Relaxed structures: amorphous Ge28Sn5Se67

A learned potential made each cell by melting and quenching, and DFT then relaxed it at 0 K.

A cell of the glass, with its volume free (28 Ge, 67 Se and 5 Sn atoms), relaxed in r2SCAN+rVV10:
100
Lattice="14.5983 0 0 0 14.5983 0 0 0 14.5983" pbc="T T T"
Se 5.472 3.983 0.03
Ge 6.784 8.287 0.424
Sn 4.114 1.679 0.631
Se 14.326 7.615 0.721
Se 9.488 3.483 1.076
Se 1.5 2.761 1.28
Se 4.701 7.666 1.358
Ge 12.957 5.89 1.495
Se 14.135 14.438 1.479
Ge 9.1 5.771 1.564
Se 11.99 10.828 1.814
Se 7.636 13.81 1.917
Se 8.03 9.611 1.991
Se 0.98 10.861 1.95
Ge 1.853 5.228 2.129
Sn 5.5 5.277 2.249
Se 10.985 7.049 2.205
Se 4.704 11.168 2.349
Ge 13.737 12.302 2.458
Se 10.347 11.748 3.202
Se 2.575 14.066 3.187
Ge 9.388 2.756 3.329
Se 7.667 6.078 3.402
Ge 5.99 13.019 3.386
Se 14.042 5.091 3.461
Se 2.006 7.877 3.475
Ge 2.536 11.714 3.487
Se 7.022 2.485 3.584
Se 3.67 4.347 3.682
Ge 6.411 9.94 3.694
Se 10.593 0.747 3.76
Ge 14.172 7.526 4.333
Se 4.479 14.469 4.51
Se 10.627 4.168 4.797
Se 13.648 12.766 4.785
Se 5.599 8.179 4.99
Se 7.169 11.755 5.02
Ge 11.634 11.556 5.193
Ge 3.26 8.669 5.259
Ge 11.713 2.117 5.367
Se 14.087 2.059 5.393
Se 2.709 10.977 5.704
Ge 6.832 2.781 5.936
Se 11.946 9.355 6.022
Se 14.206 6.332 6.553
Se 7.16 0.506 6.719
Se 4.59 3.077 6.668
Se 8.31 4.439 6.836
Se 10.416 12.487 6.99
Se 3.245 7.546 7.301
Se 8.199 9.305 7.274
Ge 13.682 1.507 7.681
Se 11.314 1.594 7.652
Ge 10.387 10.173 7.658
Se 10.736 6.697 7.94
Ge 0.946 7.657 7.879
Se 3.729 14.043 7.925
Ge 5.291 1.231 8.018
Se 6.744 5.726 8.155
Se 14.495 13.963 8.347
Ge 8.483 7.309 8.566
Se 0.398 9.916 8.573
Se 2.058 2.447 9.278
Se 14.413 3.069 9.311
Ge 1.923 0.054 9.367
Se 6.179 2.412 9.877
Se 11.19 10.359 9.866
Se 11.791 6.43 10.025
Se 1.329 6.769 10.052
Ge 1.655 9.098 10.392
Se 3.88 9.899 10.422
Se 9.764 14.478 10.581
Se 5.808 13.125 10.773
Se 8.372 7.792 10.858
Ge 10.684 8.332 10.995
Sn 7.342 0.502 11.092
Se 1.984 13.223 11.284
Se 4.723 6.358 11.907
Ge 4.062 14.037 12.162
Ge 4.398 8.607 12.322
Se 1.394 4.474 12.362
Se 14.069 1.419 12.641
Se 3.661 1.702 12.582
Se 0.724 9.655 12.554
Se 12.421 12.651 12.678
Sn 13.604 7.212 12.759
Ge 10.227 13.593 12.758
Se 11.38 8.696 13.172
Se 6.276 9.735 13.227
Se 8.591 11.964 13.37
Se 7.327 1.086 13.591
Ge 0.198 3.266 13.943
Se 2.558 8.867 13.904
Sn 3.192 5.656 14.006
Se 8.123 6.551 14.144
Ge 12.883 14.548 14.068
Se 4.594 12.886 14.208
Ge 6.932 13.457 14.263
Se 10.625 0.592 14.462
Se 12.624 4.201 14.458

A cell of the glass, with its volume free (28 Ge, 67 Se and 5 Sn atoms), relaxed in r2SCAN+rVV10:
100
Lattice="14.6328 0 0 0 14.6328 0 0 0 14.6328" pbc="T T T"
Se 3.321 5.869 0.151
Se 13.047 7.261 0.516
Ge 10.663 7.4 0.593
Ge 10.333 3.697 0.668
Se 8.204 2.663 0.963
Se 0.132 4.144 1.077
Se 6.519 7.566 1.643
Se 11.705 11.331 1.721
Se 0.411 0.301 1.769
Ge 13.201 5.573 2.151
Ge 0.65 2.466 2.678
Se 7.805 10.926 2.724
Se 1.362 11.7 2.653
Se 11.198 4.448 2.79
Se 10.021 7.804 2.823
Se 2.828 7.931 2.817
Se 6.463 0.117 2.891
Se 3.006 2.618 2.937
Ge 8.43 1.42 2.968
Ge 10.044 10.212 3.032
Se 10.609 0.496 3.181
Ge 5.053 7.324 3.516
Se 0.199 10.012 3.781
Ge 12.79 11.253 3.825
Ge 0.71 13.695 3.79
Se 13.934 6.588 4.222
Se 5.295 5.093 4.329
Ge 1.656 6.485 4.295
Ge 3.047 4.437 4.374
Sn 6.934 12.714 4.383
Se 4.439 12.039 4.543
Se 13.94 2.851 4.594
Se 8.129 3.168 4.564
Se 13.387 13.249 4.976
Se 11.021 10.499 5.179
Se 5.574 8.802 5.315
Se 2.256 14.61 5.392
Se 10.862 0.601 5.523
Se 8.688 6.39 5.462
Ge 9.674 2.532 6.191
Sn 0.828 1.862 6.366
Se 2.233 7.456 6.381
Se 8.236 13.25 6.49
Se 11.346 4.171 6.598
Se 2.912 3.556 6.714
Ge 7.256 7.802 6.674
Ge 4.045 12.082 6.909
Se 1.923 11.046 7.036
Se 8.433 9.821 7.081
Ge 10.038 6.025 7.357
Se 14.233 5.29 7.745
Ge 1.907 5.588 7.753
Se 11.68 7.682 7.822
Se 4.663 14.183 7.821
Se 8.428 1.891 8.099
Se 5.546 10.754 8.13
Ge 6.665 12.897 8.271
Se 14.21 1.291 8.53
Se 6.498 6.42 8.476
Ge 10.307 9.526 8.499
Se 11.358 11.577 8.515
Se 0.092 8.925 9.234
Se 8.643 5.856 9.306
Ge 1.583 10.76 9.376
Sn 13.756 3.589 9.586
Se 3.13 6.21 9.644
Se 3.388 2.384 10.012
Se 0.463 12.741 9.998
Sn 9.971 2.16 10.08
Se 7.601 13.445 10.308
Se 11.425 4.232 10.38
Se 9.161 9.293 10.597
Se 3.502 10.34 10.757
Se 11.52 0.292 10.922
Sn 10.053 12.345 10.922
Ge 2.633 4.372 11.051
Ge 14.015 8.818 11.502
Se 12.32 7.171 11.637
Se 0.352 4.272 11.721
Se 3.949 13.643 11.766
Ge 1.619 13.237 11.987
Ge 3.143 1.197 12.063
Se 8.517 2.232 12.133
Ge 10.986 9.072 12.087
Se 12.722 10.689 12.254
Se 6.323 5.065 12.413
Se 5.94 7.383 12.354
Se 0.842 0.761 12.559
Se 1.105 7.966 12.915
Ge 2.434 9.908 12.857
Ge 4.106 4.484 13.025
Ge 10.253 0.815 13.067
Se 1.139 11.708 13.714
Se 4.273 2.272 13.842
Se 9.661 5.607 14.034
Se 9.604 13.522 13.989
Se 9.705 9.211 14.072
Se 11.848 2.216 14.236
Ge 4.945 7.586 14.491
Se 4.134 9.815 14.512

A cell of the glass, with its volume free (28 Ge, 67 Se and 5 Sn atoms), relaxed in r2SCAN+rVV10:
100
Lattice="14.7399 0 0 0 14.7399 0 0 0 14.7399" pbc="T T T"
Se 7.775 7.43 0.543
Se 2.428 3.335 0.777
Se 3.937 7.195 0.88
Se 11.556 9.005 0.94
Se 11.439 12.698 1.012
Ge 4.783 3.322 1.077
Se 11.733 5.438 1.123
Se 0.324 7.408 1.112
Se 5.492 1.078 1.307
Ge 10.026 14.566 1.348
Se 10.961 1.974 1.429
Se 8.061 10.874 1.44
Se 2.258 13.568 1.856
Ge 12.878 7.325 2.082
Ge 3.832 0.312 2.822
Se 4.091 10.538 3.005
Ge 2.635 3.782 3.103
Se 4.887 4.555 3.12
Ge 8.949 11.935 3.409
Se 8.894 14.333 3.396
Se 1.206 13.123 3.903
Se 1.092 5.329 3.963
Se 7.967 5.753 3.96
Sn 10.079 8.423 3.974
Se 6.76 7.762 4.129
Se 2.588 1.722 4.326
Se 12.655 7.419 4.364
Se 10.834 11.033 4.42
Se 5.418 14.089 4.385
Ge 2.362 11.11 4.557
Ge 5.277 11.697 4.686
Se 0.78 9.361 4.825
Se 13.296 2.637 4.867
Se 7.51 11.234 5.221
Se 12.41 14.023 5.373
Ge 0.084 4.162 5.795
Se 3.615 7.433 5.917
Se 9.988 3.889 6.225
Ge 8.761 5.919 6.213
Se 6.164 2.25 6.296
Ge 5.928 7.555 6.389
Se 3.751 11.455 6.493
Ge 13.708 0.992 6.58
Se 9.824 7.917 6.662
Sn 4.284 0.394 6.8
Se 9.626 0.345 6.964
Ge 0.11 10.153 6.954
Se 12.5 10.293 7.109
Ge 13.04 12.608 7.145
Se 14.191 5.976 7.214
Se 0.687 12.465 7.235
Se 1.498 3.043 7.363
Se 6.771 5.673 7.518
Se 6.44 9.517 7.688
Ge 7.596 1.28 7.839
Se 6.444 13.879 8.238
Sn 2.983 7.931 8.303
Ge 10.072 3.688 8.561
Ge 0.892 4.896 8.766
Ge 10.17 13.71 8.84
Se 0.708 8.923 8.881
Se 9.351 11.453 8.874
Se 11.945 2.299 9.052
Se 12.505 13.602 9.215
Se 4.879 9.219 9.44
Se 8.09 2.819 9.599
Se 2.973 5.718 9.579
Se 10.581 5.747 9.655
Se 3.345 12.974 10.098
Se 0.47 0.961 10.243
Ge 5.608 13.58 10.476
Se 4.136 1.966 10.563
Sn 12.264 4.18 10.79
Se 9.3 14.456 10.913
Ge 2.554 0.257 11.045
Se 0.005 4.765 10.971
Ge 8.819 12.134 11.082
Se 6.547 11.777 11.665
Se 5.792 0.821 11.769
Ge 1.561 10.658 12.136
Se 5.351 7.458 12.299
Se 1.587 7.956 12.342
Se 12.703 7.337 12.515
Se 10.669 3.6 12.728
Se 9.995 10.814 12.67
Sn 14.722 1.017 12.783
Se 12.403 0.02 12.943
Se 9.017 7.047 13.302
Se 2.215 14.657 13.379
Ge 3.622 8.468 13.617
Se 14.329 10.763 13.735
Ge 14.43 8.455 13.813
Se 3.535 10.763 13.76
Ge 11.964 2.105 14.005
Se 6.125 4.079 14.054
Se 14.132 3.074 14.183
Ge 11.158 7.113 14.301
Se 8.518 14.203 14.257
Ge 5.812 6.43 14.384
Ge 9.451 12.035 14.625

A cell of the glass, with its volume free (28 Ge, 67 Se and 5 Sn atoms), relaxed in r2SCAN+rVV10:
100
Lattice="14.5774 0 0 0 14.5774 0 0 0 14.5774" pbc="T T T"
Ge 5.855 7.272 0.13
Ge 0.305 13.104 0.265
Se 1.616 5.444 0.368
Se 3.328 2.116 0.647
Se 9.505 4.94 0.7
Se 12.789 11.756 0.776
Ge 12.234 1.311 1.06
Se 12.397 6.579 1.131
Ge 4.133 0.044 1.501
Ge 0.079 6.782 1.649
Se 0.5 9.156 1.552
Se 6.516 14.412 1.724
Se 3.391 5.776 1.883
Se 6.503 12.054 1.862
Se 13.099 3.043 2.447
Se 6.524 3.276 2.435
Ge 4.139 3.517 2.388
Se 6.079 7.576 2.515
Se 9.598 9.646 2.457
Se 11.603 14.156 2.562
Se 2.432 9.333 2.871
Se 0.221 1.541 3.134
Sn 11.961 8.138 3.349
Se 2.875 14.042 3.446
Ge 8.199 8.074 3.495
Se 9.775 6.246 3.758
Se 9.169 1.47 3.888
Se 0.316 6.225 3.956
Se 14.315 12.205 4.001
Ge 13.409 14.406 4.08
Ge 7.097 2.435 4.615
Se 3.261 3.358 4.568
Sn 10.292 11.569 4.561
Ge 1.581 8.104 4.703
Ge 3.646 1.073 5.043
Se 5.907 0.559 5.506
Se 3.678 7.553 5.621
Se 7.171 8.583 5.554
Se 11.616 3.75 5.734
Ge 10.536 1.578 5.833
Se 8.053 12.416 5.776
Se 14.57 9.288 6.011
Ge 0.8 11.518 6.043
Sn 9.502 5.241 6.127
Se 12.336 0.08 6.202
Se 10.981 9.631 6.243
Se 7.213 4.125 6.297
Se 3.135 11.86 6.413
Se 2.018 1.046 6.801
Se 13.7 6.241 7.031
Ge 8.989 8.743 7.081
Se 9.272 1.46 7.814
Se 2.362 4.742 7.886
Ge 3.233 6.947 7.87
Ge 2.193 13.511 7.86
Sn 13.466 3.702 7.988
Se 14.556 12.615 7.979
Ge 8.403 12.043 8.057
Se 9.617 6.714 8.159
Se 5.226 2.272 8.709
Se 5.462 6.846 8.688
Se 10.613 12.418 8.829
Se 7.945 9.86 8.881
Ge 14.365 7.318 8.979
Se 6.598 13.295 9.026
Se 1.918 8.383 9.179
Ge 10.573 0.133 9.326
Se 12.904 9.16 9.261
Se 11.174 3.966 9.355
Ge 3.798 3.962 9.601
Se 12.746 0.595 10.074
Se 3.1 13.52 10.051
Ge 4.101 1.073 10.403
Se 4.88 5.777 10.698
Se 14.428 5.751 10.786
Se 2.511 2.679 11.132
Ge 12.142 5.157 11.08
Se 9.264 0.651 11.239
Ge 7.243 13.982 11.195
Ge 12.245 8.657 11.454
Se 10.68 6.931 11.664
Se 8.718 3.963 11.884
Se 5.59 0.772 12.201
Se 11.132 10.585 12.228
Se 0.102 12.407 12.355
Sn 12.186 13.882 12.406
Se 5.244 10.055 12.843
Se 14.148 8.591 12.89
Se 7.712 12.444 12.932
Se 12.581 3.806 12.991
Ge 13.249 10.748 13.315
Se 7.748 7.808 13.364
Ge 10.33 3.508 13.59
Ge 7.949 5.442 13.568
Se 13.925 0.787 14.046
Se 3.935 8.54 14.038
Se 5.71 4.95 14.134
Ge 5.701 11.975 14.182
Se 3.553 13.04 14.388
Se 10.14 1.33 14.519

A cell of the glass, with its volume free (28 Ge, 67 Se and 5 Sn atoms), relaxed in r2SCAN+rVV10:
100
Lattice="14.6257 0 0 0 14.6257 0 0 0 14.6257" pbc="T T T"
Se 11.221 10.132 0.073
Se 0.605 4.653 0.534
Se 0.431 13.144 0.58
Se 12.967 1.55 0.924
Ge 2.131 2.938 1.149
Ge 3.902 6.238 1.165
Se 11.384 4.729 1.269
Se 6.027 7.293 1.336
Se 4.048 13.036 1.311
Se 13.686 7.83 1.536
Se 7.754 11.511 1.532
Se 10.775 13.81 1.478
Ge 13.451 3.679 1.788
Se 4.145 3.956 1.907
Sn 1.993 11.199 1.93
Ge 14.499 0.233 2.137
Se 7.335 0.662 2.128
Ge 11.91 6.705 2.555
Se 2.425 7.409 2.625
Ge 8.672 13.352 2.574
Sn 11.115 10.492 2.769
Se 1.485 1.7 3.12
Se 10.054 7.944 3.143
Se 13.705 9.61 3.064
Se 13.271 13.461 3.658
Sn 9.743 4.401 3.949
Se 13.904 3.845 4.128
Se 6.09 6.404 4.533
Se 12.265 5.515 4.684
Sn 3.83 7.525 4.743
Se 4.422 10.131 4.683
Se 2.441 13.52 4.848
Se 10.696 2.123 4.903
Se 9.127 13.16 4.878
Se 6.589 1.512 5.12
Se 8.069 9.692 5.331
Ge 0.194 13.024 5.419
Ge 8.85 0.806 5.529
Ge 2.81 11.447 5.976
Se 5.612 14.202 6.014
Se 0.546 10.769 6.163
Se 2.953 2.805 6.302
Se 9.05 6.136 6.775
Ge 6.68 6.447 6.826
Se 2.557 6.737 6.792
Se 13.508 14.356 6.829
Ge 9.371 8.514 6.9
Se 11.682 9.081 6.942
Sn 6.151 10.413 7.026
Ge 3.678 4.726 7.513
Se 14.053 3.344 7.582
Se 8.901 0.638 7.899
Se 4.016 11.728 7.933
Se 5.99 4.523 7.955
Ge 6.84 14.072 8.07
Ge 1.579 2.679 8.239
Se 5.766 8.142 8.198
Se 7.471 11.88 8.715
Ge 10.966 10.006 9.035
Se 10.951 12.371 9.032
Ge 14.207 14.327 9.087
Se 8.865 8.95 9.199
Se 1.696 0.672 9.492
Se 5.361 0.507 9.593
Se 2.637 4.318 9.588
Se 14.548 7.176 9.576
Ge 13.085 2.999 9.714
Se 11.482 4.721 9.869
Se 12.27 0.811 9.985
Se 14.595 12.283 10.233
Se 8.083 2.882 10.579
Ge 12.346 12.039 10.928
Ge 13.441 5.692 10.995
Se 3.268 9.332 11.102
Ge 7.043 0.821 11.214
Se 11.918 9.709 11.246
Se 8.632 13.721 11.311
Se 14.493 3.596 11.506
Ge 14.465 8.664 11.56
Se 6.509 7.4 11.955
Se 3.036 13.058 12.225
Se 9.935 5.521 12.477
Ge 8.584 3.558 12.766
Ge 4.493 8.236 12.824
Se 11.987 13.473 12.771
Se 13.242 6.945 12.946
Ge 2.94 10.81 12.967
Se 5.929 0.94 13.305
Se 3.063 6.447 13.599
Se 8.157 12.676 13.681
Se 2.324 1.611 13.813
Se 9.773 1.82 13.915
Se 6.637 4.079 14.025
Ge 7.083 6.385 14.034
Se 1.02 10.23 14.153
Se 4.766 10.069 14.32
Ge 10.593 12.302 14.285
Se 9.365 6.795 14.398
Ge 2.613 13.935 14.39
Ge 7.91 0.45 14.474

A cell of the glass, with its volume free (28 Ge, 67 Se and 5 Sn atoms), relaxed in r2SCAN+rVV10:
100
Lattice="14.5903 0 0 0 14.5903 0 0 0 14.5903" pbc="T T T"
Ge 4.027 0.501 0.125
Se 0.188 5.796 0.273
Se 7.138 6.566 0.379
Ge 5.068 7.679 0.432
Se 3.38 6.076 0.586
Se 2.314 13.509 0.596
Se 11.649 3.266 0.94
Se 12.065 10.218 0.95
Se 6.109 14.271 0.887
Se 9.854 13.231 1.366
Se 3.775 2.443 1.502
Se 7.913 9.88 1.795
Se 8.131 3.48 2.021
Ge 10.05 10.948 1.991
Se 4.726 9.032 2.31
Sn 6.369 1.633 2.548
Se 0.7 8.845 2.489
Ge 7.281 5.611 2.565
Ge 0.183 6.511 2.558
Ge 12.523 3.789 3.052
Se 14.523 2.533 3.378
Se 12.63 6.154 3.431
Sn 3.716 6.967 3.451
Se 8.359 0.296 3.779
Se 9.081 6.633 3.765
Se 1.735 5.393 3.913
Ge 8.493 8.94 3.892
Se 5.19 12.306 4.039
Se 5.494 5.249 4.055
Se 10.435 10.291 4.261
Ge 1.344 9.379 4.729
Se 5.069 1.685 4.752
Se 11.266 2.96 4.873
Se 1.306 11.753 4.858
Ge 13.403 2.094 5.419
Ge 7.249 1.178 5.601
Se 3.329 8.576 5.565
Ge 3.464 12.523 5.634
Se 6.941 8.982 5.698
Se 13.71 8.991 5.856
Ge 6.333 11.285 5.878
Se 13.245 14.416 6.112
Se 8.114 3.319 6.246
Se 2.941 0.186 6.258
Se 8.32 12.39 6.535
Se 10.797 6.748 6.829
Se 0.01 2.986 7.283
Ge 13.645 11.164 7.281
Se 4.558 11.502 7.507
Se 7.464 14.337 7.497
Se 4.503 3.656 7.766
Ge 12.521 8.035 7.815
Ge 14.433 0.723 7.963
Ge 6.844 3.824 8.149
Se 2.909 6.668 8.2
Se 1.941 14.236 8.354
Se 7.431 6.082 8.563
Se 11.762 10.12 8.558
Ge 9.775 5.943 8.832
Se 1.081 10.561 8.998
Se 10.684 3.761 9.151
Se 13.661 6.624 9.286
Se 5.153 8.737 9.476
Ge 3.515 4.829 9.628
Sn 1.184 7.974 9.576
Se 12.631 12.945 9.749
Sn 5.149 13.868 9.787
Se 13.196 0.609 9.991
Se 7.034 2.301 9.975
Se 7.205 9.328 10.41
Se 1.751 3.547 10.505
Se 7.672 13.247 10.459
Se 10.314 7.468 10.577
Ge 9.186 2.926 10.808
Ge 14.512 11.835 10.809
Se 5.085 5.47 11.342
Se 4.326 11.843 11.332
Ge 4.23 7.723 11.445
Se 1.506 13.463 11.437
Ge 6.614 11.431 11.455
Se 10.339 1.137 11.853
Se 1.899 7.719 11.964
Se 12.535 4.503 12.146
Ge 10.566 5.835 12.267
Se 10.45 11.926 12.264
Se 4.07 1.024 12.391
Se 8.577 4.551 12.419
Se 13.876 10.297 12.481
Ge 2.621 3.017 12.728
Se 4.931 9.13 13.211
Se 8.638 0.772 13.478
Se 0.534 2.073 13.586
Ge 0.749 14.307 13.567
Ge 12.338 11.677 13.676
Se 7.102 11.503 13.81
Ge 8.947 12.982 13.758
Sn 4.862 4.049 14.1
Se 13.094 13.883 14.225
Se 10.966 6.956 14.303
Ge 12.536 5.168 14.427
